Relaxed structures: amorphous Si53Na25La12Ca10 oxide

A learned potential made each cell by melting and quenching, and DFT then relaxed it at 0 K.

A cell of the glass, with its volume free (Ca4La5Na11O61Si22), relaxed in r2SCAN+rVV10:
103
Lattice="11.1787 0 0 0 11.1787 0 0 0 11.1787" pbc="T T T"
O 1.621 2.108 0.21
O 0.209 11.045 0.224
Si 3.009 2.998 0.316
O 6.993 8.085 0.324
O 6.922 2.139 0.444
O 2.915 10.895 0.41
O 2.431 4.523 0.467
Si 10.988 9.51 0.63
Ca 5.192 0.379 0.723
O 9.461 6.624 0.729
O 1.124 8.579 0.651
Si 1.595 0.553 0.775
Si 3.264 5.926 0.85
O 4.785 5.423 1.042
O 7.539 10.504 1.034
Si 8.265 5.579 1.089
O 3.931 2.438 1.492
Si 7.016 9.104 1.541
Na 8.741 1.076 1.591
Na 3.103 8.839 1.582
O 8.897 4.196 1.753
La 6.051 3.645 1.982
O 0.196 4.848 2.045
O 5.415 9.313 1.994
O 10.323 9.38 2.096
O 2.606 6.534 2.198
O 1.379 0.691 2.414
O 7.336 6.048 2.417
La 0.423 7.164 2.508
O 10.455 2.323 2.565
Si 10.23 3.943 2.672
O 5.767 1.066 2.857
O 7.741 8.532 2.949
Si 0.463 1.6 3.476
Si 4.878 9.447 3.545
O 3.482 10.178 3.474
Si 7.725 7.044 3.626
Na 2.658 4.732 3.92
O 8.179 0.458 4.047
La 3.434 1.329 3.976
O 1.5 2.688 4.037
Si 6.594 0.512 4.126
O 7.202 3.521 4.122
O 9.248 6.712 4.109
O 4.617 7.913 4.067
O 4.591 3.44 4.219
O 10.02 4.23 4.27
La 9.751 9.867 4.324
O 0.753 8.491 4.469
O 5.99 10.187 4.473
O 10.959 0.65 4.571
Si 5.959 3.145 5.038
O 6.851 7.062 4.997
Si 9.86 5.568 5.216
Na 8.999 2.285 5.278
O 6.033 1.491 5.363
O 0.191 6.185 5.436
Si 5.278 7.326 5.427
Na 2.708 9.275 5.532
O 4.63 5.902 5.845
O 2.592 0.364 5.946
Si 0.374 7.815 5.947
O 10.106 8.518 6.246
O 4.958 8.412 6.55
O 5.935 3.727 6.559
O 9.133 5.26 6.565
Na 0.339 0.374 6.963
O 1.521 7.918 7.044
Si 5.237 5.07 7.147
Na 8.189 7.506 7.209
O 9.727 1.722 7.43
Si 3.153 0.415 7.458
Na 10.969 3.878 7.46
O 4.608 10.808 7.469
Na 5.945 1.437 7.652
O 3.538 2.028 7.704
Si 5.373 9.39 7.842
O 6.962 9.456 7.889
O 6.233 5.975 7.987
O 3.974 4.628 8.073
O 2.117 10.986 8.502
Si 3.144 3.313 8.632
Na 1.863 6.228 8.564
Na 8.204 4.941 8.721
O 1.638 3.811 8.765
Si 9.171 2.165 8.851
O 7.496 2.578 8.892
O 4.678 8.756 9.166
O 8.519 7.203 9.397
O 9.903 3.44 9.467
O 6.202 0.378 9.837
Ca 2.503 9.197 9.792
O 11.127 6.416 9.915
Ca 7.909 9.743 9.884
O 8.83 0.956 10.01
O 3.823 2.933 10.089
Si 7.239 1.539 10.176
La 5.698 6.712 10.187
Si 9.812 7.228 10.318
O 10.026 8.884 10.626
Ca 0.287 4.3 10.7
O 3.272 6.957 10.772
O 7.284 5.105 11.131

A cell of the glass, with its volume free (Ca4La5Na9O58Si21), relaxed in r2SCAN+rVV10:
97
Lattice="11.0226 0 0 0 11.0226 0 0 0 11.0226" pbc="T T T"
O 9.155 7.741 0.016
La 9.416 5.366 0.136
Si 9.321 1.652 0.179
O 3.509 1.066 0.271
Si 3.937 2.685 0.296
O 5.563 2.827 0.326
O 8.444 0.281 0.56
Si 6.958 3.656 0.691
Si 10.43 8.376 0.801
Na 7.095 7.342 1.029
O 3.2 9.426 0.986
O 10.323 2.041 1.346
Si 3.937 7.997 1.262
O 3.168 3.381 1.51
Ca 1.598 5.094 1.522
Si 3.517 10.974 1.471
O 11.015 7.14 1.764
O 10.026 9.597 1.844
O 5.134 10.928 1.86
Si 8.709 10.554 2.004
O 3.074 6.884 2.051
O 7.415 9.556 2.09
O 7.338 3.704 2.226
O 5.244 8.314 2.176
O 10.453 4.805 2.407
O 8.539 6.603 2.614
Si 5.916 9.72 2.615
O 2.578 0.4 2.685
Na 0.203 0.483 2.788
Si 10.055 6.298 2.92
O 8.874 0.519 3.215
Ca 9.224 2.914 3.359
O 2.267 5.048 3.694
Si 3.155 6.4 3.683
La 2.612 2.673 3.824
Na 6.803 5.593 3.868
O 5.855 9.985 4.187
O 4.6 6.36 4.271
O 2.21 7.643 4.319
O 10.685 6.688 4.404
O 0.27 2.399 4.489
Na 2.415 10.074 4.554
Na 7.694 0.237 5.006
O 4.508 2.703 5.019
O 8.717 4.576 5.061
Si 0.809 7.624 5.128
O 0.284 9.187 5.154
Si 5.485 9.436 5.685
O 2.008 1.025 5.781
O 7.912 2.18 5.795
Si 0.486 1.588 5.89
O 8.702 9.261 5.893
O 10.304 0.402 5.953
O 6.367 8.079 5.953
O 3.939 9.405 5.993
Si 7.84 3.727 6.129
O 6.3 4.325 6.23
Si 10.213 9.821 6.232
Si 4.834 3.618 6.266
Na 3.985 7.018 6.399
O 0.96 7.099 6.624
O 6.156 10.625 6.619
La 10.31 5.332 6.73
O 3.777 4.758 6.788
Si 7.794 8.183 6.802
O 8.494 6.798 7.087
O 0.176 2.461 7.234
Ca 3.809 0.366 7.346
O 8.509 3.976 7.622
O 4.542 2.769 7.715
Ca 9.004 1.723 7.789
O 10.48 9.507 7.761
O 7.307 8.886 8.21
Si 6.523 10.366 8.249
Si 3.641 4.064 8.401
O 1.957 4.364 8.382
Na 6.884 5.39 8.518
O 3.501 7.634 8.497
O 2.025 10.988 8.615
La 1.425 8.769 8.723
O 7.625 0.361 8.764
O 10.885 5.972 9.045
O 5.148 10.487 9.025
O 4.525 5.265 9.185
La 1.216 1.808 9.415
Si 1.151 5.169 9.558
Na 9.123 9.763 9.583
Si 3.763 6.626 9.672
O 10.057 1.331 9.799
O 3.38 3.123 9.857
O 2.273 6.151 10.298
Na 6.254 0.683 10.666
O 0.596 4.165 10.691
O 0.476 8.942 10.788
O 8.175 2.813 10.894
O 4.53 7.299 10.947
O 7.104 5.105 10.958

A cell of the glass, with its volume free (Ca4La5Na11O61Si22), relaxed in r2SCAN+rVV10:
103
Lattice="11.23 0 0 0 11.23 0 0 0 11.23" pbc="T T T"
Si 9.169 9.899 0.398
O 3.458 10.63 0.485
O 2.623 2.842 0.586
La 6.747 0.645 0.726
O 7.308 7.057 0.693
Si 0.662 9.231 0.758
O 5.171 2.284 0.9
O 9.415 0.145 1.022
Na 6.749 4.045 1.094
O 0.907 5.687 1.104
Na 4.888 7.032 1.233
O 11.061 2.331 1.346
O 8.392 2.491 1.357
Si 3.977 3.249 1.442
O 4.387 4.8 1.416
O 0.889 10.595 1.535
O 9.685 6.435 1.65
Si 9.674 1.614 1.707
O 8.811 8.99 1.736
O 5.544 9.537 1.683
Si 8.381 7.397 1.893
Si 4.049 10.088 1.928
Si 0.054 6.626 2.034
O 0.321 8.209 1.991
Na 9.919 4.219 2.212
La 1.773 1.316 2.346
O 3.153 8.788 2.434
O 3.871 0.089 2.932
O 6.965 0.285 2.956
O 3.626 2.826 3.004
O 9.872 1.234 3.337
Na 10.423 10 3.253
O 6.626 3.833 3.367
O 7.868 7.311 3.387
O 0.188 6.18 3.593
O 4.733 7.023 3.61
Ca 4.575 4.843 3.779
Si 3.554 8.044 3.844
La 6.719 9.534 3.859
Ca 5.454 1.564 4.037
O 9.199 4.51 4.353
Si 7.755 3.851 4.49
O 2.147 7.633 4.562
O 2.472 5.052 4.728
O 1.341 0.923 4.793
Si 9.141 1.174 4.79
Si 1.363 6.18 4.791
O 4.163 9.213 4.804
O 7.931 2.235 4.953
O 8.736 10.831 5.013
Na 2.687 2.896 5.094
Ca 9.543 6.704 5.143
Na 1.482 9.77 5.173
O 10.555 8.978 5.407
O 4.73 3.339 5.697
O 5.647 11.052 5.745
O 7.039 4.617 5.816
O 10.242 1.523 5.973
O 8.027 8.51 5.953
O 0.461 6.12 6.109
Si 9.241 9.606 6.088
Si 0.671 1.409 6.178
Si 4.625 9.907 6.218
Na 10.517 4.061 6.374
Si 5.893 3.792 6.658
O 1.175 2.795 6.772
O 3.178 10.438 6.819
Ca 6.825 6.955 7.093
Na 2.338 4.853 7.213
O 5.364 8.843 7.168
O 0.841 0.209 7.364
O 6.516 2.53 7.467
O 9.038 5.988 7.487
O 9.229 10.227 7.566
O 5.555 4.981 7.792
Na 11.219 7.177 7.989
Si 2.061 10.568 7.98
O 1.547 9.071 8.417
Na 9.956 0.891 8.49
O 8.734 3.525 8.524
La 7.058 10.126 8.507
Si 7.394 2.641 8.846
Si 9.292 5.072 8.8
O 10.853 4.958 9.182
O 2.181 6.614 9.206
O 7.2 7.796 9.179
O 2.729 0.002 9.314
O 7.795 1.207 9.39
Si 5.241 4.642 9.4
O 3.735 4.152 9.471
Si 2.336 8.143 9.571
O 3.828 8.833 9.716
O 6.338 3.468 9.824
O 5.29 11.112 9.883
Na 4.04 1.974 10.051
O 8.38 5.593 10.076
Si 3.899 10.402 10.179
O 5.719 5.94 10.264
Si 7.203 6.688 10.316
La 1.57 4.61 10.514
O 7.917 9.984 10.685
O 1.713 8.497 11.028
O 10.553 9.335 11.015

A cell of the glass, with its volume free (Ca4La4Na10O59Si22), relaxed in r2SCAN+rVV10:
99
Lattice="11.1605 0 0 0 11.1605 0 0 0 11.1605" pbc="T T T"
Si 7.832 8.333 0.235
Na 5.223 1.458 0.376
La 8.716 2.148 0.62
Na 1.691 7.551 0.649
O 9.761 4.396 0.84
Si 9.926 10.584 0.793
O 4.493 8.625 1.019
O 8.968 9.197 1.046
O 0.219 9.966 1.091
O 2.189 3.916 1.288
Si 3.597 4.693 1.25
O 3.549 6.304 1.313
Si 5.212 7.162 1.342
O 6.85 7.863 1.471
O 0.244 2.053 1.628
O 3.798 0.038 1.72
O 10.816 6.679 1.717
O 9.269 0.313 2.024
Si 10.249 5.246 2.142
Si 3.92 9.664 2.184
Ca 1.508 0.173 2.294
O 6.572 1.43 2.306
Si 1.129 3.169 2.342
O 4.573 4.19 2.511
O 2.512 9.091 2.698
Ca 10.769 8.612 2.818
Ca 7.485 10.246 2.784
Na 4.129 1.965 2.941
O 0.212 4.381 2.99
O 5.283 6.678 2.954
O 8.971 5.381 3.21
Na 7.478 7.105 3.446
O 5.152 9.536 3.374
O 1.987 2.544 3.562
Si 5.082 5.213 3.698
Si 6.997 1.7 3.842
O 8.092 2.952 3.783
Na 2.958 7.219 3.885
Na 10.047 1.426 3.987
O 8.713 8.817 4.042
O 0.283 10.57 4.031
O 6.597 4.995 4.218
Si 8.141 4.489 4.297
O 7.757 0.499 4.533
O 5.577 2.032 4.733
O 4.075 5.201 4.924
Si 4.923 9.468 5.007
O 1.509 6.318 5.29
O 4.182 10.909 5.318
O 10.384 7.487 5.377
Si 9.247 8.642 5.536
O 4.126 8.216 5.556
Si 0.397 10.283 5.582
La 1.54 3.987 5.67
Si 4.659 1.222 5.806
O 10.572 3.14 5.808
O 8.585 4.775 5.798
O 6.345 9.582 5.791
O 1.261 8.932 5.956
O 3.213 1.945 6.065
Si 0.676 7.384 6.101
O 10.023 9.98 6.134
O 1.031 0.342 6.408
Na 8.522 0.498 6.689
O 8.223 8.141 6.676
Si 9.392 3.68 6.804
La 4.567 6.255 7.102
Si 2.068 1.312 7.166
O 8.29 2.582 7.212
Si 6.91 8.944 7.2
O 5.375 1.127 7.27
Na 3.013 9.321 7.317
O 0.584 7.066 7.697
O 1.465 2.601 7.796
O 2.507 5.202 7.751
O 5.874 8.017 7.94
O 2.971 0.284 8.091
O 9.882 4.51 8.109
O 7.432 10.209 8.131
Si 4.434 0.778 8.636
Ca 6.659 2.832 8.638
Si 1.869 6.454 8.592
O 3.081 7.532 8.622
O 5.569 4.93 8.819
O 5.122 10.619 9.298
O 4.43 2.081 9.494
Na 2.648 3.583 9.472
Si 6.785 10.677 9.569
Na 4.783 8.363 9.873
La 10.041 5.719 9.972
O 1.219 6.083 10.016
O 7.092 1.002 10.057
Si 5.74 4.861 10.429
O 8.451 7.267 10.414
O 6.936 9.485 10.641
O 9.661 0.319 10.666
O 6.991 3.885 10.746
O 4.348 4.187 11.073
O 5.684 6.358 11.121

A cell of the glass, with its volume free (Ca4La6Na10O60Si21), relaxed in r2SCAN+rVV10:
101
Lattice="11.1528 0 0 0 11.1528 0 0 0 11.1528" pbc="T T T"
La 2.639 3.437 0.143
O 10.049 7.529 0.173
O 4.392 5.127 0.263
O 3.028 9.788 0.264
Si 8.157 1.753 0.437
O 1.42 5.369 0.503
Si 2.84 0.167 0.71
O 4.263 0.956 0.701
O 0.281 3.11 0.65
O 8.22 3.328 0.829
Si 11.13 4.712 0.828
O 0.15 9.713 0.824
La 10.862 0.887 1.193
O 6.575 9.305 1.175
O 4.753 7.452 1.515
Si 4.94 5.838 1.63
O 6.503 5.436 1.725
O 8.472 0.9 1.778
Na 6.113 0.29 2.123
O 2.034 0.413 2.06
O 10.442 5.132 2.239
Si 5.679 8.57 2.313
Na 8.45 9.892 2.725
La 8.358 6.344 2.769
O 4.175 5.296 2.93
O 6.215 2.339 3.019
Ca 1.165 9.377 3.043
O 4.632 9.647 2.983
Ca 8.388 2.854 3.107
O 2.266 3.447 3.12
O 10.455 10.732 3.29
O 10.842 2.158 3.446
O 6.615 7.877 3.432
Si 3.402 4.28 3.887
O 4.457 0.723 4.329
Si 10.431 0.823 4.324
Ca 2.134 1.387 4.347
Si 5.43 2.052 4.349
Ca 0.344 4.283 4.285
O 9.061 7.939 4.45
O 7.127 10.715 4.355
O 8.683 4.65 4.465
Si 4.184 10.225 4.469
O 2.582 10.22 4.59
O 4.36 3.23 4.702
O 0.588 8.068 4.742
O 8.959 1.358 4.909
O 2.684 5.179 5.05
Si 10.362 7.664 5.382
O 0.31 0.585 5.506
Si 7.586 0.627 5.472
O 6.458 1.856 5.632
O 4.911 9.474 5.68
O 10.283 6.067 5.837
La 7.131 8.821 5.909
Si 8.898 5.074 6.036
O 4.926 5.763 6.281
Na 1.089 9.83 6.332
O 1.108 3.25 6.421
O 7.606 6.062 6.397
Si 3.357 5.347 6.561
O 10.129 8.52 6.815
O 7.867 11.026 6.839
Na 10.392 2.02 6.876
O 9.322 3.996 7.105
Na 3.867 8.164 7.191
O 3.486 3.862 7.27
Si 6.205 5.975 7.311
O 2.491 6.34 7.437
Na 5.382 2.728 7.588
Si 2.098 3.075 7.684
Na 0.274 5.355 7.725
O 6.007 7.491 7.821
O 2.568 1.501 7.993
Si 9.579 8.381 8.345
O 6.29 4.779 8.369
O 8.101 8.931 8.512
Na 9.099 0.013 8.745
O 0.112 0.877 8.688
O 9.791 6.812 8.802
O 2.163 10.174 8.871
Si 1.625 0.588 8.984
O 1.577 3.71 9.096
O 10.481 9.266 9.396
O 3.894 8.191 9.498
Na 10.5 2.982 9.565
Na 2.625 6.195 9.749
O 5.301 10.925 9.655
O 4.683 2.559 9.853
La 6.172 8.713 9.954
Si 2.676 9.067 9.989
Si 9.33 6.411 10.337
O 1.4 8.073 10.312
Si 5.189 1.144 10.448
O 9.238 1.34 10.495
O 1.969 0.923 10.627
La 6.523 4.289 10.619
O 7.754 6.449 10.559
O 10.079 5.02 10.689
Si 11.106 8.674 10.8
O 6.638 1.547 11.07

A cell of the glass, with its volume free (Ca4La4Na10O57Si21), relaxed in r2SCAN+rVV10:
96
Lattice="11.0172 0 0 0 11.0172 0 0 0 11.0172" pbc="T T T"
Ca 3.838 2.477 0.008
Si 4.016 10.113 0.092
O 7.463 0.524 0.228
O 9.703 4.697 0.154
O 9.738 1.802 0.584
Ca 7.977 3.294 0.642
Si 9.05 0.395 0.715
O 3.291 8.829 0.723
O 4.599 5.805 0.875
Na 0.962 9.401 0.889
O 4.193 0.394 1.043
Na 9.56 6.801 1.113
Na 0.296 3.273 1.251
O 2.508 3.077 1.66
O 2.444 6.404 2.13
O 9.024 10.621 2.115
O 7.371 7.062 2.216
Si 4.038 5.919 2.357
O 5.853 9.295 2.552
O 7.623 2.324 2.707
La 5.704 0.545 3.06
Si 6.301 7.865 3.11
O 0.759 8.141 3.133
Si 2.993 3.223 3.163
O 4.855 7.048 3.164
O 3.902 4.616 3.32
O 9.964 3.573 3.407
Si 1.537 6.735 3.442
Na 3.499 9.082 3.538
O 0.415 5.615 3.716
Si 8.934 10.788 3.742
O 3.964 2.121 3.815
Si 8.718 2.546 3.891
O 9.644 1.181 4.134
O 1.599 3.287 4.117
O 9.773 9.492 4.242
Si 0.185 4.097 4.356
O 7.481 10.758 4.374
Na 9.112 6.987 4.518
Si 0.27 8.974 4.532
O 2.63 6.932 4.625
O 6.756 7.841 4.712
O 1.386 10.05 4.855
Na 2.265 1.019 4.983
O 4.454 10.608 4.972
Na 5.605 3.564 5.138
O 7.981 3.052 5.215
O 5.068 5.915 5.649
O 0.092 7.903 5.702
O 10.772 4.182 5.883
Si 3.496 6.372 5.924
Si 6.497 6.711 5.888
O 7.777 5.795 5.966
Na 7.425 9.762 6.433
Si 4.617 10.999 6.498
O 5.683 1.229 6.634
O 2.672 5.238 6.626
O 3.676 7.823 6.726
Na 0.555 6.084 6.767
Ca 1.508 9.22 7.067
O 3.164 0.348 7.169
La 8.74 4.001 7.185
O 6.31 7.584 7.253
O 5.199 9.808 7.468
Si 4.897 8.228 7.764
O 8.041 1.82 7.964
Si 6.451 1.854 7.956
O 5.966 3.42 8.031
Ca 2.143 3.887 8.308
O 0.967 10.964 8.397
O 1.385 7.458 8.47
Si 2.433 0.484 8.699
O 10.03 8.675 8.676
O 10.471 3.498 8.799
O 10.211 6.05 8.885
Na 10.254 1.269 9.079
O 7.735 10.049 9.068
O 5.833 0.951 9.187
O 2.596 1.974 9.224
O 4.545 7.743 9.23
Si 10.997 7.459 9.264
O 4.02 4.603 9.434
Si 5.616 4.279 9.473
O 6.678 5.493 9.531
O 3.218 10.489 9.719
Si 9.001 9.251 9.788
Si 10.621 4.721 9.854
Si 6.644 10.852 10.012
O 1.201 4.851 10.171
La 2.721 6.664 10.463
O 5.598 9.767 10.611
O 5.939 3.263 10.704
O 8.421 8.11 10.712
O 9.795 10.397 10.659
O 0.33 7.58 10.828
La 6.322 7.268 10.937
